Relaxed structures from a DFT study of these cases:
- RuO4 adsorbed on a full inhibitor layer of pyrrole (bound by pyrrole → C4H4N* + ½ H2; 4.0 per nm²) on bare Cu(111)
- the reaction RuO4 → RuO3* + O* at a full inhibitor layer of pyrrole (bound by pyrrole → C4H4N* + ½ H2; 4.0 per nm²) on bare Cu(111)
- RuO4 adsorbed on a full inhibitor layer of pyrrole (bound by pyrrole → C4H4N* + ½ H2; 4.0 per nm²), less one molecule per cell, on bare Cu(111)
- the reaction RuO4 → RuO3* + O* at a full inhibitor layer of pyrrole (bound by pyrrole → C4H4N* + ½ H2; 4.0 per nm²), less one molecule per cell, on bare Cu(111)

They can include metastable forms and reference structures, such as a clean host or a free molecule. Learned potentials proposed many of the starting structures, and made any amorphous part.

A slab (C20Cu108H20N5O4Ru), relaxed in r2SCAN+rVV10 with the first 54 atoms held:
158
Lattice="13.0813 0 0 -6.5407 11.3288 0 0 0 25" pbc="T T F"
Cu 2.907 0 6
Cu 7.267 0 6
Cu 11.628 0 6
Cu 0.727 1.259 6
Cu 5.087 1.259 6
Cu 9.448 1.259 6
Cu -1.454 2.518 6
Cu 2.907 2.518 6
Cu 7.267 2.518 6
Cu 0.727 3.776 6
Cu 5.087 3.776 6
Cu 9.448 3.776 6
Cu -1.454 5.035 6
Cu 2.907 5.035 6
Cu 7.267 5.035 6
Cu -3.634 6.294 6
Cu 0.727 6.294 6
Cu 5.087 6.294 6
Cu -1.454 7.553 6
Cu 2.907 7.553 6
Cu 7.267 7.553 6
Cu -3.634 8.811 6
Cu 0.727 8.811 6
Cu 5.087 8.811 6
Cu -5.814 10.07 6
Cu -1.453 10.07 6
Cu 2.907 10.07 6
Cu 1.454 0 8.056
Cu 5.814 0 8.056
Cu 10.174 0 8.056
Cu -0.727 1.259 8.056
Cu 3.634 1.259 8.056
Cu 7.994 1.259 8.056
Cu 1.454 2.518 8.056
Cu 5.814 2.518 8.056
Cu 10.174 2.518 8.056
Cu -0.727 3.776 8.056
Cu 3.634 3.776 8.056
Cu 7.994 3.776 8.056
Cu -2.907 5.035 8.056
Cu 1.454 5.035 8.056
Cu 5.814 5.035 8.056
Cu -0.727 6.294 8.056
Cu 3.634 6.294 8.056
Cu 7.994 6.294 8.056
Cu -2.907 7.553 8.056
Cu 1.454 7.553 8.056
Cu 5.814 7.553 8.056
Cu -5.087 8.811 8.056
Cu -0.727 8.811 8.056
Cu 3.634 8.811 8.056
Cu -2.907 10.07 8.056
Cu 1.454 10.07 8.056
Cu 5.814 10.07 8.056
Cu 2.164 1.224 10.071
Cu 6.536 1.23 10.102
Cu -0.005 2.507 10.108
Cu 4.37 2.495 10.072
Cu 8.741 2.501 10.103
Cu 10.897 3.747 10.132
Cu 2.152 3.785 10.072
Cu 6.512 3.767 10.069
Cu 4.336 5.019 10.084
Cu 8.728 5.021 10.094
Cu -2.218 6.264 10.13
Cu 6.537 6.3 10.072
Cu -0.001 7.516 10.084
Cu 8.718 7.531 10.079
Cu 4.334 7.557 10.095
Cu -2.156 8.819 10.086
Cu 2.177 8.817 10.094
Cu 6.544 8.776 10.097
Cu -4.356 10.067 10.075
Cu -0.005 10.076 10.12
Cu 4.353 10.05 10.133
Cu -2.174 11.305 10.145
Cu 6.504 11.326 10.13
Cu 8.717 0.016 10.163
Cu 10.899 1.219 10.161
Cu -0.018 5.032 10.154
Cu 2.157 6.289 10.159
Cu 2.89 2.51 11.953
Cu 7.24 2.54 12.041
Cu 7.211 5.007 12.026
Cu -3.604 8.825 12.036
Cu 0.716 8.762 12.043
Cu -1.421 2.488 12.137
Cu 5.089 6.286 12.051
Cu -1.497 7.515 12.062
Cu 5.165 8.715 12.133
Cu -5.769 10.039 12.061
Cu 2.849 10.045 12.14
Cu 7.268 0.044 12.199
Cu 0.709 1.177 12.172
Cu 5.121 1.262 12.164
Cu 9.445 1.289 12.246
Cu 0.694 3.803 12.164
Cu 5.122 3.778 12.181
Cu 9.369 3.839 12.156
Cu -1.507 5.016 12.187
Cu 2.909 5.069 12.157
Cu 9.406 6.311 12.241
Cu 7.31 7.529 12.173
Cu 2.914 7.557 12.17
Cu -3.646 11.246 12.191
Cu 0.696 6.296 12.269
Cu -1.436 9.976 12.281
Cu 5.099 11.228 12.272
O 3.637 1.191 13.462
O 1.294 2.505 13.521
O 3.69 3.871 13.531
N 8.145 6.967 13.914
N 9.881 2.043 14.078
H -0.004 9.043 14.147
N 4.672 10.351 14.081
N 0.174 11.181 14.057
C 11.239 2.268 14.25
N 0.536 6.294 14.181
C 9.278 3.27 14.27
H 6.756 5.376 14.333
C 5.292 9.13 14.269
C -0.542 9.985 14.277
C 3.321 10.123 14.274
H 11.907 1.429 14.392
H 8.206 3.337 14.399
H -3.596 8.593 14.352
H 6.367 9.075 14.407
H 2.649 10.96 14.409
C -1.59 3.622 14.548
H -1.399 7.186 14.451
Ru 2.863 2.519 14.618
C 10.232 4.266 14.564
C 4.342 8.132 14.581
C 3.082 8.768 14.587
H 2.378 5.353 14.734
C 7.42 6.128 14.748
H -0.639 4.041 14.847
C -4.233 7.815 14.757
H 10.026 5.277 14.883
C -0.545 6.714 14.924
H 4.561 7.116 14.874
H 2.146 8.328 14.902
C 6.259 0.739 14.959
H 6.607 1.764 14.951
C 1.422 5.728 15.071
C -1.394 10.177 15.394
C 5.308 0.16 15.812
H -1.992 9.409 15.861
C 7.665 6.432 16.067
C 8.583 7.511 16.073
O 2.889 2.495 16.281
C -0.352 6.424 16.26
C 0.91 5.791 16.354
H 4.803 0.656 16.626
H 7.235 5.939 16.925
H -4.09 8.01 16.939
H -1.04 6.635 17.064
H 1.394 5.426 17.247

A slab (C20Cu108H20N5O4Ru), relaxed in r2SCAN+rVV10 with the first 54 atoms held:
158
Lattice="13.0813 0 0 -6.5407 11.3288 0 0 0 25" pbc="T T F"
Cu 2.907 0 6
Cu 7.267 0 6
Cu 11.628 0 6
Cu 0.727 1.259 6
Cu 5.087 1.259 6
Cu 9.448 1.259 6
Cu -1.454 2.518 6
Cu 2.907 2.518 6
Cu 7.267 2.518 6
Cu 0.727 3.776 6
Cu 5.087 3.776 6
Cu 9.448 3.776 6
Cu -1.454 5.035 6
Cu 2.907 5.035 6
Cu 7.267 5.035 6
Cu -3.634 6.294 6
Cu 0.727 6.294 6
Cu 5.087 6.294 6
Cu -1.454 7.553 6
Cu 2.907 7.553 6
Cu 7.267 7.553 6
Cu -3.634 8.811 6
Cu 0.727 8.811 6
Cu 5.087 8.811 6
Cu -5.814 10.07 6
Cu -1.453 10.07 6
Cu 2.907 10.07 6
Cu 1.454 0 8.056
Cu 5.814 0 8.056
Cu 10.174 0 8.056
Cu -0.727 1.259 8.056
Cu 3.634 1.259 8.056
Cu 7.994 1.259 8.056
Cu 1.454 2.518 8.056
Cu 5.814 2.518 8.056
Cu 10.174 2.518 8.056
Cu -0.727 3.776 8.056
Cu 3.634 3.776 8.056
Cu 7.994 3.776 8.056
Cu -2.907 5.035 8.056
Cu 1.454 5.035 8.056
Cu 5.814 5.035 8.056
Cu -0.727 6.294 8.056
Cu 3.634 6.294 8.056
Cu 7.994 6.294 8.056
Cu -2.907 7.553 8.056
Cu 1.454 7.553 8.056
Cu 5.814 7.553 8.056
Cu -5.087 8.811 8.056
Cu -0.727 8.811 8.056
Cu 3.634 8.811 8.056
Cu -2.907 10.07 8.056
Cu 1.454 10.07 8.056
Cu 5.814 10.07 8.056
Cu 2.163 1.225 10.071
Cu 6.536 1.229 10.102
Cu -0.006 2.507 10.109
Cu 4.369 2.494 10.072
Cu 8.741 2.501 10.103
Cu 10.897 3.745 10.134
Cu 2.151 3.785 10.072
Cu 6.511 3.766 10.067
Cu 4.336 5.019 10.086
Cu 8.73 5.021 10.097
Cu -2.22 6.264 10.131
Cu 6.536 6.3 10.071
Cu -0.001 7.515 10.083
Cu 8.719 7.53 10.079
Cu 4.333 7.556 10.096
Cu -2.156 8.818 10.087
Cu 2.178 8.815 10.093
Cu 6.546 8.777 10.095
Cu -4.356 10.068 10.073
Cu -0.005 10.075 10.119
Cu 4.353 10.05 10.132
Cu -2.174 11.305 10.145
Cu 6.504 11.326 10.131
Cu 8.716 0.016 10.161
Cu 10.899 1.218 10.163
Cu -0.017 5.031 10.152
Cu 2.157 6.29 10.161
Cu 2.889 2.51 11.954
Cu 7.24 2.54 12.04
Cu 7.208 5.005 12.02
Cu -3.605 8.827 12.034
Cu 0.717 8.761 12.042
Cu -1.424 2.486 12.142
Cu 5.091 6.285 12.054
Cu -1.496 7.516 12.061
Cu 5.169 8.714 12.128
Cu -5.769 10.039 12.061
Cu 2.847 10.044 12.135
Cu 7.266 0.043 12.198
Cu 0.707 1.176 12.173
Cu 5.12 1.262 12.164
Cu 9.443 1.285 12.245
Cu 0.692 3.801 12.166
Cu 5.121 3.776 12.181
Cu 9.369 3.836 12.161
Cu -1.506 5.016 12.181
Cu 2.908 5.069 12.157
Cu 7.311 7.526 12.171
Cu 2.915 7.556 12.176
Cu -3.646 11.248 12.188
Cu 0.695 6.293 12.269
Cu 9.408 6.311 12.252
Cu -1.436 9.976 12.279
Cu 5.098 11.223 12.275
O 3.636 1.188 13.464
O 1.291 2.502 13.522
O 3.686 3.868 13.53
N 8.228 6.962 13.903
N 9.874 2.028 14.078
H 0.003 9.041 14.144
N 4.662 10.323 14.076
N 0.167 11.18 14.054
N 0.524 6.282 14.181
C 11.233 2.248 14.256
C 9.274 3.253 14.281
H 6.851 5.359 14.326
H -3.579 8.643 14.337
C 5.273 9.096 14.266
C -0.539 9.979 14.278
C 3.309 10.105 14.269
H 11.899 1.406 14.391
H 8.201 3.32 14.404
H -1.406 7.186 14.444
H 6.347 9.035 14.412
H 2.644 10.947 14.405
Ru 2.861 2.516 14.619
C -1.595 3.597 14.572
C 10.23 4.243 14.59
C 4.314 8.106 14.579
C 3.06 8.752 14.584
H 2.359 5.332 14.74
C 7.442 6.172 14.733
C -4.252 7.895 14.738
H 6.587 1.763 14.946
H -0.643 4.014 14.871
H 10.025 5.253 14.91
C -0.558 6.707 14.92
H 4.526 7.089 14.873
H 2.12 8.32 14.899
C 6.25 0.735 14.958
C 1.404 5.712 15.073
C -1.387 10.164 15.4
C 5.307 0.149 15.816
H -1.974 9.391 15.871
C 7.549 6.591 16.039
C 8.44 7.694 16.043
O 2.881 2.497 16.283
C -0.372 6.414 16.256
C 0.887 5.775 16.354
H 4.803 0.641 16.633
H 7.048 6.157 16.89
H -4.329 8.272 16.899
H -1.062 6.629 17.058
H 1.366 5.406 17.249
